Relaxed structures from a DFT study of an adlayer of OH on Si-terminated TiSi(210) (axes b < c < a)

They can include metastable forms and reference structures, such as a clean host or a free molecule. Learned potentials proposed many of the starting structures, and made any amorphous part.

A slab (H8O8Si32Ti32), relaxed in rev-vdW-DF2 with the first 36 atoms held:
80
Lattice="10.9641 0 0 -4.5495 8.8918 0 0 0 25" pbc="T T F"
Si -0.157 1.901 6
Si 4.657 3.206 6
Si -2.432 6.347 6
Si 2.382 7.652 6
Ti 2.087 3.151 6.142
Ti 6.984 4.295 6.142
Ti -0.188 7.597 6.142
Ti 4.709 8.741 6.142
Ti 1.447 0.019 6.636
Ti 6.344 1.162 6.636
Ti -0.828 4.465 6.636
Ti 4.069 5.608 6.636
Si 3.774 1.107 6.778
Si 8.588 2.413 6.778
Si 1.499 5.553 6.778
Si 6.313 6.859 6.778
Si 8.401 0.67 8.426
Si 2.251 1.975 8.426
Si 6.126 5.116 8.426
Si -0.024 6.421 8.426
Ti -0.319 1.92 8.568
Ti 4.578 3.064 8.568
Ti -2.594 6.366 8.568
Ti 2.303 7.51 8.568
Ti 7.73 3.234 9.062
Ti 1.663 4.377 9.062
Ti 5.455 7.68 9.062
Ti -0.612 8.823 9.062
Si 6.182 1.181 9.204
Si -0.907 4.322 9.204
Si 3.907 5.627 9.204
Si -3.182 8.768 9.204
Si -0.155 0.744 10.852
Si 3.72 3.885 10.852
Si -2.43 5.19 10.852
Si 1.445 8.331 10.852
Ti 8.245 0.683 10.986
Ti 2.173 1.84 10.985
Ti 5.971 5.128 10.986
Ti -0.102 6.286 10.985
Ti 5.304 2.03 11.523
Ti -0.73 3.114 11.524
Ti 3.03 6.476 11.523
Ti -3.005 7.56 11.524
Si 7.657 3.098 11.639
Si 1.509 4.397 11.638
Si 5.382 7.543 11.639
Si -0.765 8.843 11.638
Si 1.365 2.734 13.332
Si 6.224 3.952 13.332
Si -0.909 7.179 13.332
Si 3.95 8.398 13.332
Ti -0.15 0.599 13.398
Ti 3.605 3.975 13.4
Ti -2.425 5.045 13.399
Ti 1.33 8.421 13.4
Ti 2.871 0.765 14.014
Ti 7.784 1.879 14.016
Ti 0.597 5.21 14.015
Ti 5.509 6.325 14.016
Si 5.233 1.904 14.166
Si -0.876 3.128 14.167
Si 2.959 6.351 14.166
Si -3.151 7.574 14.167
O -0.526 1.712 15.233
O 4.281 3.011 15.231
O -2.803 6.158 15.232
O 2.009 7.457 15.232
H 9.608 1.456 15.741
H 3.59 2.484 15.739
H 7.331 5.903 15.741
H 1.318 6.93 15.74
O 2.575 1.139 15.842
O 7.919 1.414 15.841
O 0.305 5.583 15.843
O 5.644 5.861 15.841
H 7.457 0.645 16.222
H 1.681 1.218 16.221
H 5.182 5.093 16.224
H -0.589 5.661 16.225

A slab (H8O8Si32Ti32), relaxed in rev-vdW-DF2 with the first 36 atoms held:
80
Lattice="10.9641 0 0 -4.5495 8.8918 0 0 0 25" pbc="T T F"
Si -0.157 1.901 6
Si 4.657 3.206 6
Si -2.432 6.347 6
Si 2.382 7.652 6
Ti 2.087 3.151 6.142
Ti 6.984 4.295 6.142
Ti -0.188 7.597 6.142
Ti 4.709 8.741 6.142
Ti 1.447 0.019 6.636
Ti 6.344 1.162 6.636
Ti -0.828 4.465 6.636
Ti 4.069 5.608 6.636
Si 3.774 1.107 6.778
Si 8.588 2.413 6.778
Si 1.499 5.553 6.778
Si 6.313 6.859 6.778
Si 8.401 0.67 8.426
Si 2.251 1.975 8.426
Si 6.126 5.116 8.426
Si -0.024 6.421 8.426
Ti -0.319 1.92 8.568
Ti 4.578 3.064 8.568
Ti -2.594 6.366 8.568
Ti 2.303 7.51 8.568
Ti 7.73 3.234 9.062
Ti 1.663 4.377 9.062
Ti 5.455 7.68 9.062
Ti -0.612 8.823 9.062
Si 6.182 1.181 9.204
Si -0.907 4.322 9.204
Si 3.907 5.627 9.204
Si -3.182 8.768 9.204
Si -0.155 0.744 10.852
Si 3.72 3.885 10.852
Si -2.43 5.19 10.852
Si 1.445 8.331 10.852
Ti 8.24 0.711 10.979
Ti 2.168 1.839 10.993
Ti 5.957 5.123 11.012
Ti -0.091 6.264 10.967
Ti 5.324 2.018 11.491
Ti -0.759 3.121 11.507
Ti 3.022 6.452 11.515
Si 1.495 4.364 11.64
Si -0.772 8.821 11.575
Si 7.626 3.123 11.654
Si 5.369 7.547 11.664
Ti -3.041 7.563 11.762
Si -0.85 7.112 13.245
Ti 3.556 3.952 13.348
Si 3.856 8.401 13.271
Ti -0.229 0.63 13.432
Si 1.356 2.707 13.39
Si 6.136 3.938 13.431
Ti -2.489 5.058 13.393
Ti 1.303 8.418 13.386
Ti 2.981 0.824 13.778
Ti 7.749 1.874 13.998
Ti 0.625 5.193 14.007
Ti 5.515 6.367 14.024
Si 5.15 1.923 14.148
Si -0.926 3.186 14.128
Si 2.993 6.304 14.151
Si -2.931 7.586 14.418
O 6.44 8.051 15.021
O -0.67 1.804 15.213
O 1.955 7.371 15.173
O -2.726 6.123 15.352
O -2.159 8.743 15.551
H 9.458 1.576 15.739
H 1.279 6.837 15.705
H 7.358 5.858 15.792
O 7.849 1.466 15.859
O 0.278 5.548 15.853
O 5.726 5.822 15.902
H 6.265 8.171 15.978
H -1.382 8.383 16.02
H 5.323 4.984 16.182
H -0.64 5.552 16.18
H 7.342 0.749 16.274

A slab (H8O8Si32Ti32), relaxed in rev-vdW-DF2 with the first 36 atoms held:
80
Lattice="10.9641 0 0 -4.5495 8.8918 0 0 0 25" pbc="T T F"
Si -0.157 1.901 6
Si 4.657 3.206 6
Si -2.432 6.347 6
Si 2.382 7.652 6
Ti 2.087 3.151 6.142
Ti 6.984 4.295 6.142
Ti -0.188 7.597 6.142
Ti 4.709 8.741 6.142
Ti 1.447 0.019 6.636
Ti 6.344 1.162 6.636
Ti -0.828 4.465 6.636
Ti 4.069 5.608 6.636
Si 3.774 1.107 6.778
Si 8.588 2.413 6.778
Si 1.499 5.553 6.778
Si 6.313 6.859 6.778
Si 8.401 0.67 8.426
Si 2.251 1.975 8.426
Si 6.126 5.116 8.426
Si -0.024 6.421 8.426
Ti -0.319 1.92 8.568
Ti 4.578 3.064 8.568
Ti -2.594 6.366 8.568
Ti 2.303 7.51 8.568
Ti 7.73 3.234 9.062
Ti 1.663 4.377 9.062
Ti 5.455 7.68 9.062
Ti -0.612 8.823 9.062
Si 6.182 1.181 9.204
Si -0.907 4.322 9.204
Si 3.907 5.627 9.204
Si -3.182 8.768 9.204
Si -0.155 0.744 10.852
Si 3.72 3.885 10.852
Si -2.43 5.19 10.852
Si 1.445 8.331 10.852
Ti 8.234 0.72 10.962
Ti 2.174 1.83 10.966
Ti 5.952 5.129 11.023
Ti -0.064 6.253 10.954
Ti 5.326 2.014 11.479
Ti -0.758 3.146 11.461
Ti 3.051 6.437 11.497
Si 5.351 7.558 11.604
Si -0.76 8.804 11.6
Si 7.626 3.12 11.686
Si 1.496 4.375 11.669
Ti -3.036 7.576 11.791
Si -0.818 7.034 13.206
Si 3.791 8.511 13.246
Si 1.208 2.592 13.285
Ti -0.252 0.529 13.361
Ti 3.45 3.905 13.439
Ti -2.488 5.053 13.42
Si 6.107 3.989 13.467
Ti 1.241 8.457 13.504
Ti 2.892 0.759 13.824
Ti 5.469 6.437 13.824
Ti 7.742 1.905 14.148
Si 5.077 1.973 14.076
Si -0.936 3.068 14.121
Ti 0.742 5.141 14.097
Si 2.894 6.576 14.102
Si -2.947 7.525 14.511
O 6.371 7.892 15.079
O 2.468 4.297 15.253
O -2.623 6.061 15.376
O -2.131 8.719 15.382
O 4.057 6.394 15.452
H 2.269 3.461 15.714
H -1.688 5.996 15.758
O 0.857 8.284 15.756
O 7.651 1.452 15.918
H 3.812 5.525 15.856
O 0.057 5.8 15.891
H 0.627 7.304 15.931
H 0.008 8.741 15.938
H 6.092 8.036 16.008
H 7.031 0.795 16.288
H 0.341 5.273 16.659

A slab (H8O8Si32Ti32), relaxed in rev-vdW-DF2 with the first 36 atoms held:
80
Lattice="10.9641 0 0 -4.5495 8.8918 0 0 0 25" pbc="T T F"
Si -0.157 1.901 6
Si 4.657 3.206 6
Si -2.432 6.347 6
Si 2.382 7.652 6
Ti 2.087 3.151 6.142
Ti 6.984 4.295 6.142
Ti -0.188 7.597 6.142
Ti 4.709 8.741 6.142
Ti 1.447 0.019 6.636
Ti 6.344 1.162 6.636
Ti -0.828 4.465 6.636
Ti 4.069 5.608 6.636
Si 3.774 1.107 6.778
Si 8.588 2.413 6.778
Si 1.499 5.553 6.778
Si 6.313 6.859 6.778
Si 8.401 0.67 8.426
Si 2.251 1.975 8.426
Si 6.126 5.116 8.426
Si -0.024 6.421 8.426
Ti -0.319 1.92 8.568
Ti 4.578 3.064 8.568
Ti -2.594 6.366 8.568
Ti 2.303 7.51 8.568
Ti 7.73 3.234 9.062
Ti 1.663 4.377 9.062
Ti 5.455 7.68 9.062
Ti -0.612 8.823 9.062
Si 6.182 1.181 9.204
Si -0.907 4.322 9.204
Si 3.907 5.627 9.204
Si -3.182 8.768 9.204
Si -0.155 0.744 10.852
Si 3.72 3.885 10.852
Si -2.43 5.19 10.852
Si 1.445 8.331 10.852
Ti 8.247 0.682 11.001
Ti 2.19 1.833 10.981
Ti 5.951 5.119 11.023
Ti -0.111 6.283 10.975
Ti 5.326 2.003 11.464
Ti 3.053 6.457 11.483
Si 7.621 3.111 11.647
Ti -0.788 3.152 11.561
Si 1.503 4.393 11.574
Si -0.775 8.829 11.641
Si 5.361 7.545 11.667
Ti -3.043 7.566 11.768
Si 1.213 2.677 13.184
Si -0.847 7.108 13.31
Ti 1.324 8.319 13.304
Ti -0.273 0.566 13.433
Si 6.134 3.905 13.432
Ti -2.532 5.07 13.355
Si 3.818 8.349 13.371
Ti 3.514 3.825 13.465
Ti 0.704 5.224 13.804
Ti 3.014 0.949 13.906
Si 5.364 1.774 14.026
Ti 7.832 1.892 14.003
Ti 5.5 6.324 13.978
Si 2.912 6.28 14.145
Si -0.871 3.218 14.287
Si -2.921 7.582 14.444
O 6.419 7.976 15.042
O 3.067 2.661 15.175
O -0.532 1.798 15.27
O -2.739 6.061 15.322
O -0.289 4.459 15.478
H 2.226 2.923 15.598
O -2.15 8.714 15.583
H 9.603 1.591 15.816
H -1.021 5.041 15.793
H 7.338 5.787 15.756
O 7.996 1.652 15.905
O 5.727 5.783 15.889
H 6.112 7.846 15.969
H 1.81 0.304 16.194
H 5.305 4.962 16.19
H 7.337 1.176 16.433

A slab (H10O10Si32Ti32), relaxed in rev-vdW-DF2 with the first 36 atoms held:
84
Lattice="10.9641 0 0 -4.5495 8.8918 0 0 0 25" pbc="T T F"
Si -0.157 1.901 6
Si 4.657 3.206 6
Si -2.432 6.347 6
Si 2.382 7.652 6
Ti 2.087 3.151 6.142
Ti 6.984 4.295 6.142
Ti -0.188 7.597 6.142
Ti 4.709 8.741 6.142
Ti 1.447 0.019 6.636
Ti 6.344 1.162 6.636
Ti -0.828 4.465 6.636
Ti 4.069 5.608 6.636
Si 3.774 1.107 6.778
Si 8.588 2.413 6.778
Si 1.499 5.553 6.778
Si 6.313 6.859 6.778
Si 8.401 0.67 8.426
Si 2.251 1.975 8.426
Si 6.126 5.116 8.426
Si -0.024 6.421 8.426
Ti -0.319 1.92 8.568
Ti 4.578 3.064 8.568
Ti -2.594 6.366 8.568
Ti 2.303 7.51 8.568
Ti 7.73 3.234 9.062
Ti 1.663 4.377 9.062
Ti 5.455 7.68 9.062
Ti -0.612 8.823 9.062
Si 6.182 1.181 9.204
Si -0.907 4.322 9.204
Si 3.907 5.627 9.204
Si -3.182 8.768 9.204
Si -0.155 0.744 10.852
Si 3.72 3.885 10.852
Si -2.43 5.19 10.852
Si 1.445 8.331 10.852
Ti -0.08 6.267 10.945
Ti 8.242 0.699 10.97
Ti 2.172 1.828 10.992
Ti 5.964 5.142 10.973
Ti -0.746 3.13 11.508
Ti 3.031 6.454 11.505
Ti 5.289 2.006 11.604
Si 7.633 3.106 11.639
Si 1.512 4.373 11.631
Ti -3.033 7.563 11.596
Si 5.365 7.551 11.634
Si -0.774 8.82 11.646
Si -0.842 7.054 13.239
Si 1.359 2.69 13.326
Si 6.222 4.067 13.32
Si 3.859 8.424 13.251
Ti -0.221 0.612 13.442
Ti 3.595 3.978 13.381
Ti -2.407 5.034 13.377
Ti 1.314 8.368 13.444
Ti 2.937 0.752 13.969
Ti 7.799 1.919 13.994
Ti 0.656 5.174 14.003
Ti 5.524 6.423 13.979
Si -0.882 3.166 14.148
Si 2.988 6.329 14.149
Si 5.289 2.079 14.207
Si -2.957 7.521 14.21
O 4.779 0.547 15.032
O 6.479 8.024 15.028
O -0.563 1.801 15.275
O 4.322 3.092 15.302
O -2.683 6.163 15.313
O 2.135 7.42 15.295
H 3.587 2.569 15.744
H 7.415 5.87 15.739
O 2.466 1.198 15.812
O 7.837 1.375 15.816
H 9.557 1.559 15.764
O 0.362 5.583 15.836
O 5.69 5.78 15.812
H 1.437 6.869 15.773
H 4.703 0.431 16.002
H 1.548 1.469 16.002
H 5.272 4.923 16.023
H 6.341 8.021 15.998
H 7.505 0.496 16.083
H -0.557 5.682 16.15

A slab (H10O10Si32Ti32), relaxed in rev-vdW-DF2 with the first 36 atoms held:
84
Lattice="10.9641 0 0 -4.5495 8.8918 0 0 0 25" pbc="T T F"
Si -0.157 1.901 6
Si 4.657 3.206 6
Si -2.432 6.347 6
Si 2.382 7.652 6
Ti 2.087 3.151 6.142
Ti 6.984 4.295 6.142
Ti -0.188 7.597 6.142
Ti 4.709 8.741 6.142
Ti 1.447 0.019 6.636
Ti 6.344 1.162 6.636
Ti -0.828 4.465 6.636
Ti 4.069 5.608 6.636
Si 3.774 1.107 6.778
Si 8.588 2.413 6.778
Si 1.499 5.553 6.778
Si 6.313 6.859 6.778
Si 8.401 0.67 8.426
Si 2.251 1.975 8.426
Si 6.126 5.116 8.426
Si -0.024 6.421 8.426
Ti -0.319 1.92 8.568
Ti 4.578 3.064 8.568
Ti -2.594 6.366 8.568
Ti 2.303 7.51 8.568
Ti 7.73 3.234 9.062
Ti 1.663 4.377 9.062
Ti 5.455 7.68 9.062
Ti -0.612 8.823 9.062
Si 6.182 1.181 9.204
Si -0.907 4.322 9.204
Si 3.907 5.627 9.204
Si -3.182 8.768 9.204
Si -0.155 0.744 10.852
Si 3.72 3.885 10.852
Si -2.43 5.19 10.852
Si 1.445 8.331 10.852
Ti 8.232 0.686 10.991
Ti 2.18 1.809 10.989
Ti 5.96 5.169 10.957
Ti -0.076 6.268 10.951
Ti 3.051 6.454 11.482
Ti 5.277 1.986 11.592
Si 7.617 3.107 11.642
Si 1.509 4.351 11.585
Ti -3.052 7.569 11.59
Si -0.784 8.79 11.642
Si 5.345 7.571 11.651
Ti -0.779 3.137 11.752
Si 6.13 4.062 13.238
Si 1.426 2.643 13.303
Si -0.848 7.028 13.273
Si 3.795 8.407 13.346
Ti -0.254 0.612 13.428
Ti 3.587 3.984 13.382
Ti -2.496 5.06 13.404
Ti 1.281 8.343 13.362
Ti 0.782 5.226 13.792
Ti 7.826 1.95 13.945
Ti 2.989 0.716 13.961
Ti 5.497 6.404 13.974
Si 5.339 2.022 14.198
Si 2.918 6.372 14.161
Si -2.993 7.552 14.187
Si -0.654 3.204 14.419
O 8.663 3.59 15.004
O 6.438 8.023 15.014
O 4.848 0.476 15.054
O 4.301 3.024 15.246
O -2.707 6.22 15.314
O -0.494 1.75 15.354
O 0.067 4.402 15.57
H 3.578 2.486 15.702
H 7.368 5.927 15.721
O 2.522 1.121 15.83
H 9.575 1.495 15.775
O 5.742 5.734 15.816
O 7.956 1.37 15.859
H 8.379 3.589 15.944
H 4.639 0.375 16.005
H 1.601 1.381 16.024
H 5.326 4.873 16.008
H -0.597 5.006 15.963
H 6.344 8.073 15.988
H 7.624 0.482 16.073

A slab (H10O10Si32Ti32), relaxed in rev-vdW-DF2 with the first 36 atoms held:
84
Lattice="10.9641 0 0 -4.5495 8.8918 0 0 0 25" pbc="T T F"
Si -0.157 1.901 6
Si 4.657 3.206 6
Si -2.432 6.347 6
Si 2.382 7.652 6
Ti 2.087 3.151 6.142
Ti 6.984 4.295 6.142
Ti -0.188 7.597 6.142
Ti 4.709 8.741 6.142
Ti 1.447 0.019 6.636
Ti 6.344 1.162 6.636
Ti -0.828 4.465 6.636
Ti 4.069 5.608 6.636
Si 3.774 1.107 6.778
Si 8.588 2.413 6.778
Si 1.499 5.553 6.778
Si 6.313 6.859 6.778
Si 8.401 0.67 8.426
Si 2.251 1.975 8.426
Si 6.126 5.116 8.426
Si -0.024 6.421 8.426
Ti -0.319 1.92 8.568
Ti 4.578 3.064 8.568
Ti -2.594 6.366 8.568
Ti 2.303 7.51 8.568
Ti 7.73 3.234 9.062
Ti 1.663 4.377 9.062
Ti 5.455 7.68 9.062
Ti -0.612 8.823 9.062
Si 6.182 1.181 9.204
Si -0.907 4.322 9.204
Si 3.907 5.627 9.204
Si -3.182 8.768 9.204
Si -0.155 0.744 10.852
Si 3.72 3.885 10.852
Si -2.43 5.19 10.852
Si 1.445 8.331 10.852
Ti 8.239 0.671 11.003
Ti 2.187 1.839 10.966
Ti 5.965 5.117 11.003
Ti -0.087 6.285 10.966
Ti 5.332 2.006 11.443
Ti 3.057 6.452 11.443
Si 7.631 3.097 11.644
Si 1.504 4.403 11.616
Si 5.356 7.543 11.643
Si -0.771 8.849 11.616
Ti -0.794 3.156 11.654
Ti -3.069 7.603 11.654
Si 1.272 2.638 13.169
Si -1.003 7.083 13.168
Ti -0.287 0.585 13.415
Ti 3.546 3.744 13.448
Si 6.083 3.88 13.362
Ti -2.561 5.03 13.415
Ti 1.27 8.19 13.448
Si 3.807 8.326 13.361
Ti 3.045 0.919 13.898
Ti 7.874 1.873 13.922
Ti 0.77 5.364 13.899
Ti 5.598 6.319 13.921
Si 5.407 1.71 14.003
Si 3.132 6.156 14.002
Si -0.632 3.206 14.444
Si -2.907 7.652 14.441
O 8.688 3.562 15
O 6.413 8.007 14.997
O 3.104 2.648 15.169
O 0.826 7.095 15.168
O -0.476 1.72 15.323
O -2.749 6.168 15.322
H 2.279 2.939 15.606
O 0.143 4.309 15.62
H -0.001 7.388 15.601
O -2.136 8.758 15.618
H 9.59 1.454 15.758
H 7.315 5.901 15.757
O 8.048 1.358 15.877
H 8.361 3.444 15.921
O 5.774 5.804 15.876
H 6.087 7.889 15.918
H 1.825 0.405 16.182
H 7.609 0.539 16.16
H -0.439 4.846 16.193
H 5.336 4.985 16.159

A slab (H10O10Si32Ti32), relaxed in rev-vdW-DF2 with the first 36 atoms held:
84
Lattice="10.9641 0 0 -4.5495 8.8918 0 0 0 25" pbc="T T F"
Si -0.157 1.901 6
Si 4.657 3.206 6
Si -2.432 6.347 6
Si 2.382 7.652 6
Ti 2.087 3.151 6.142
Ti 6.984 4.295 6.142
Ti -0.188 7.597 6.142
Ti 4.709 8.741 6.142
Ti 1.447 0.019 6.636
Ti 6.344 1.162 6.636
Ti -0.828 4.465 6.636
Ti 4.069 5.608 6.636
Si 3.774 1.107 6.778
Si 8.588 2.413 6.778
Si 1.499 5.553 6.778
Si 6.313 6.859 6.778
Si 8.401 0.67 8.426
Si 2.251 1.975 8.426
Si 6.126 5.116 8.426
Si -0.024 6.421 8.426
Ti -0.319 1.92 8.568
Ti 4.578 3.064 8.568
Ti -2.594 6.366 8.568
Ti 2.303 7.51 8.568
Ti 7.73 3.234 9.062
Ti 1.663 4.377 9.062
Ti 5.455 7.68 9.062
Ti -0.612 8.823 9.062
Si 6.182 1.181 9.204
Si -0.907 4.322 9.204
Si 3.907 5.627 9.204
Si -3.182 8.768 9.204
Si -0.155 0.744 10.852
Si 3.72 3.885 10.852
Si -2.43 5.19 10.852
Si 1.445 8.331 10.852
Ti 8.242 0.727 10.973
Ti 2.198 1.822 10.973
Ti 5.952 5.133 10.998
Ti -0.079 6.259 10.971
Ti 5.306 2.007 11.441
Ti -0.774 3.152 11.477
Ti 3.044 6.439 11.463
Si 5.357 7.553 11.595
Si -0.768 8.788 11.595
Si 7.611 3.118 11.674
Si 1.502 4.37 11.654
Ti -3.045 7.555 11.771
Si 1.168 2.596 13.219
Si 3.753 8.429 13.177
Si -0.856 7.055 13.26
Ti 10.61 0.565 13.42
Si 6.115 4.004 13.414
Ti -2.524 5.056 13.395
Ti 3.433 3.824 13.541
Ti 1.248 8.376 13.48
Ti 2.916 0.846 13.784
Ti 5.471 6.415 13.818
Si 5.302 1.896 13.994
Ti 7.881 1.91 14.026
Ti 0.8 5.148 14.036
Si 2.918 6.499 14.084
Si -0.9 3.286 14.218
Si -3.014 7.57 14.402
O 9.75 1.734 14.898
O 3.892 2.206 14.91
O 6.319 7.893 15.051
O 2.376 4.346 15.32
O -2.729 6.116 15.368
O 4.058 6.405 15.473
O -2.281 8.735 15.569
O 1.041 8.417 15.7
H 2.259 3.485 15.768
H -1.835 6.029 15.775
H 3.819 5.543 15.891
H 4.932 0.172 16.014
H 6.845 0.463 16.036
O 7.497 1.253 16.03
O 0.183 6.06 16.015
H 0.572 7.043 15.977
H 6.096 8.016 15.998
H -1.579 8.369 16.138
H 8.372 0.974 16.364
H 0.685 5.58 16.7

A slab (H12O12Si32Ti32), relaxed in rev-vdW-DF2 with the first 36 atoms held:
88
Lattice="10.9641 0 0 -4.5495 8.8918 0 0 0 25" pbc="T T F"
Si -0.157 1.901 6
Si 4.657 3.206 6
Si -2.432 6.347 6
Si 2.382 7.652 6
Ti 2.087 3.151 6.142
Ti 6.984 4.295 6.142
Ti -0.188 7.597 6.142
Ti 4.709 8.741 6.142
Ti 1.447 0.019 6.636
Ti 6.344 1.162 6.636
Ti -0.828 4.465 6.636
Ti 4.069 5.608 6.636
Si 3.774 1.107 6.778
Si 8.588 2.413 6.778
Si 1.499 5.553 6.778
Si 6.313 6.859 6.778
Si 8.401 0.67 8.426
Si 2.251 1.975 8.426
Si 6.126 5.116 8.426
Si -0.024 6.421 8.426
Ti -0.319 1.92 8.568
Ti 4.578 3.064 8.568
Ti -2.594 6.366 8.568
Ti 2.303 7.51 8.568
Ti 7.73 3.234 9.062
Ti 1.663 4.377 9.062
Ti 5.455 7.68 9.062
Ti -0.612 8.823 9.062
Si 6.182 1.181 9.204
Si -0.907 4.322 9.204
Si 3.907 5.627 9.204
Si -3.182 8.768 9.204
Si -0.155 0.744 10.852
Si 3.72 3.885 10.852
Si -2.43 5.19 10.852
Si 1.445 8.331 10.852
Ti 8.236 0.713 10.957
Ti 2.195 1.814 10.954
Ti 5.961 5.159 10.957
Ti -0.08 6.26 10.954
Ti 5.294 1.989 11.588
Ti -0.768 3.133 11.585
Si 7.619 3.115 11.633
Si 1.505 4.354 11.637
Ti 3.02 6.435 11.588
Ti -3.043 7.579 11.584
Si 5.345 7.561 11.633
Si -0.77 8.8 11.637
Si 1.438 2.589 13.242
Si 6.152 4.091 13.244
Si -0.836 7.035 13.242
Si 3.877 8.537 13.244
Ti -0.184 0.617 13.422
Ti 3.603 3.929 13.426
Ti -2.459 5.063 13.421
Ti 1.328 8.374 13.426
Ti 3.008 0.729 13.966
Ti 7.837 2.009 13.959
Ti 0.734 5.175 13.966
Ti 5.563 6.455 13.959
Si 5.346 2.056 14.182
Si -0.683 3.128 14.183
Si 3.071 6.502 14.183
Si -2.958 7.574 14.182
O 4.83 0.523 15.019
O 8.736 3.603 15.016
O 2.556 4.97 15.019
O 6.462 8.049 15.017
O -0.43 1.8 15.328
O 4.419 3.036 15.33
O -2.704 6.246 15.328
O 2.144 7.482 15.331
H 9.652 1.524 15.741
H 3.679 2.482 15.745
H 7.378 5.97 15.742
H 1.405 6.927 15.745
O 2.531 1.214 15.815
O 7.949 1.338 15.81
O 0.257 5.659 15.815
O 5.675 5.783 15.81
H 4.84 0.396 15.99
H 7.618 0.432 15.967
H 1.602 1.476 15.97
H 8.637 3.679 15.987
H 2.564 4.842 15.99
H 5.344 4.876 15.966
H -0.672 5.921 15.971
H 6.364 8.126 15.988

A slab (H12O12Si32Ti32), relaxed in rev-vdW-DF2 with the first 36 atoms held:
88
Lattice="10.9641 0 0 -4.5495 8.8918 0 0 0 25" pbc="T T F"
Si -0.157 1.901 6
Si 4.657 3.206 6
Si -2.432 6.347 6
Si 2.382 7.652 6
Ti 2.087 3.151 6.142
Ti 6.984 4.295 6.142
Ti -0.188 7.597 6.142
Ti 4.709 8.741 6.142
Ti 1.447 0.019 6.636
Ti 6.344 1.162 6.636
Ti -0.828 4.465 6.636
Ti 4.069 5.608 6.636
Si 3.774 1.107 6.778
Si 8.588 2.413 6.778
Si 1.499 5.553 6.778
Si 6.313 6.859 6.778
Si 8.401 0.67 8.426
Si 2.251 1.975 8.426
Si 6.126 5.116 8.426
Si -0.024 6.421 8.426
Ti -0.319 1.92 8.568
Ti 4.578 3.064 8.568
Ti -2.594 6.366 8.568
Ti 2.303 7.51 8.568
Ti 7.73 3.234 9.062
Ti 1.663 4.377 9.062
Ti 5.455 7.68 9.062
Ti -0.612 8.823 9.062
Si 6.182 1.181 9.204
Si -0.907 4.322 9.204
Si 3.907 5.627 9.204
Si -3.182 8.768 9.204
Si -0.155 0.744 10.852
Si 3.72 3.885 10.852
Si -2.43 5.19 10.852
Si 1.445 8.331 10.852
Ti 8.235 0.721 10.993
Ti 2.201 1.819 10.995
Ti 5.964 5.139 11.005
Ti -0.098 6.273 10.995
Ti 5.322 1.986 11.469
Ti -0.789 3.152 11.531
Si 7.594 3.122 11.645
Si 1.496 4.357 11.615
Ti 3.036 6.42 11.561
Si 5.343 7.561 11.574
Si -0.743 8.801 11.633
Ti -3.051 7.592 11.66
Si 3.834 8.393 13.233
Si 1.213 2.64 13.279
Si -0.977 7.072 13.332
Ti -0.312 0.613 13.386
Si 6.054 3.763 13.393
Ti 3.499 3.897 13.389
Ti 8.295 5.097 13.415
Ti 1.311 8.264 13.424
Ti 2.978 0.905 13.737
Ti 5.624 6.274 13.698
Ti 7.83 1.877 13.893
Ti 0.866 5.3 13.853
Si -0.883 3.534 14.172
Si 3.089 6.415 14.285
Si -3.141 7.924 14.391
O 9.71 1.943 14.832
O 3.961 2.324 14.907
O 2.579 4.884 14.961
O 7.367 6.311 14.987
Si 5.752 1.751 15.353
O -1.928 4.314 15.443
O 6.453 8.64 15.371
O 5.218 0.089 15.488
O 4.459 6.576 15.537
H 5.748 8.011 15.646
H 3.554 2.657 15.737
O -2.019 8.623 15.671
H -0.281 8.821 15.736
H 9.627 1.744 15.79
O 7.453 1.288 15.941
H -1.343 4.98 15.869
H 7.508 5.929 15.881
H 7.548 0.313 15.965
H 4.471 5.774 16.099
H 0.586 6.776 16.069
O 0.386 5.819 16.162
H 1.978 0.2 16.33
H 1.257 5.391 16.34
O 5.439 2.583 16.799
H 6.191 2.501 17.408
